Relaxed structures: In0.9375Ga0.0625As/In0.3125Al0.5Ga0.1875As on InP(001)

Each layer is strained to the substrate's lattice, and an alloy is one quasirandom cell.

A superlattice of the two layers (Al10As48Ga6In32), relaxed in r2SCAN:
96
Lattice="8.3226 0 0 0 8.3226 0 0 0 35.8267" pbc="T T T"
In 0.004 0.002 0.81
In 4.157 0.003 0.802
In 0.002 4.155 0.866
In 4.156 4.155 0.859
As 2.082 0.037 2.393
As 2.082 4.125 2.432
As 6.238 4.175 2.413
As 6.239 8.306 2.373
In 6.24 2.069 3.945
In 2.081 6.252 3.936
In 2.08 2.07 4.034
In 6.241 6.252 3.97
As 0.006 6.244 5.515
As 4.154 6.244 5.517
As 4.196 2.077 5.565
As 8.286 2.077 5.564
In 4.188 4.183 7.108
In 8.295 4.183 7.109
In 4.188 8.299 7.109
In 8.295 8.299 7.109
As 2.08 0 8.625
As 2.081 4.159 8.634
As 6.241 4.26 8.734
As 6.241 8.221 8.725
In 2.081 2.073 10.187
In 6.241 2.073 10.189
In 2.082 6.247 10.187
Ga 6.241 6.247 10.187
As 4.262 6.257 11.648
As 8.222 6.256 11.644
As 0.001 2.063 11.744
As 4.16 2.062 11.748
In 4.183 4.187 13.237
In 8.301 4.187 13.234
In 4.184 8.293 13.3
In 8.301 8.293 13.293
As 2.079 4.2 14.768
As 6.244 4.154 14.815
As 6.247 0.005 14.901
As 2.077 8.287 14.855
In 2.076 2.12 16.338
In 6.246 2.118 16.435
In 2.077 6.204 16.432
In 6.246 6.203 16.403
As 0.037 2.181 17.973
As 4.125 2.175 17.956
As 4.18 6.147 17.981
As 8.305 6.145 17.997
In 0.007 0.009 19.436
In 4.156 0.008 19.424
Ga 0.005 4.156 19.431
Al 4.155 4.154 19.39
As 6.219 4.064 20.773
As 2.106 4.26 20.782
As 6.239 0.109 20.978
As 2.085 8.223 20.992
In 2.105 2.137 22.331
Ga 6.221 2.141 22.334
Al 2.104 6.187 22.334
In 6.219 6.192 22.322
As 8.229 2.191 23.744
As 0.096 6.129 23.737
As 4.257 2.093 23.839
As 4.068 6.234 23.834
Al 4.164 0.002 25.193
Al 4.163 4.164 25.176
Al 8.321 4.163 25.175
In 0 8.321 25.178
As 2.082 4.148 26.518
As 6.241 4.184 26.517
As 2.179 0.007 26.657
As 6.149 8.315 26.655
Al 2.099 2.127 27.928
Ga 6.225 2.137 27.933
Al 2.101 6.191 27.932
Al 6.225 6.199 27.938
As 8.315 6.149 29.249
As 0.012 2.171 29.255
As 4.148 2.195 29.296
As 4.172 6.125 29.292
Ga 8.321 4.161 30.714
In 4.16 8.322 30.733
In 8.321 8.321 30.728
Al 4.161 4.161 30.76
As 6.251 4.078 32.106
As 2.071 4.254 32.103
As 6.244 0.095 32.282
As 2.077 8.219 32.282
In 2.075 2.122 33.642
Ga 6.248 2.13 33.635
Al 2.072 6.194 33.641
In 6.246 6.201 33.662
As 4.263 2.109 35.078
As 8.222 2.107 35.089
As 0.108 6.213 35.1
As 4.049 6.211 35.088
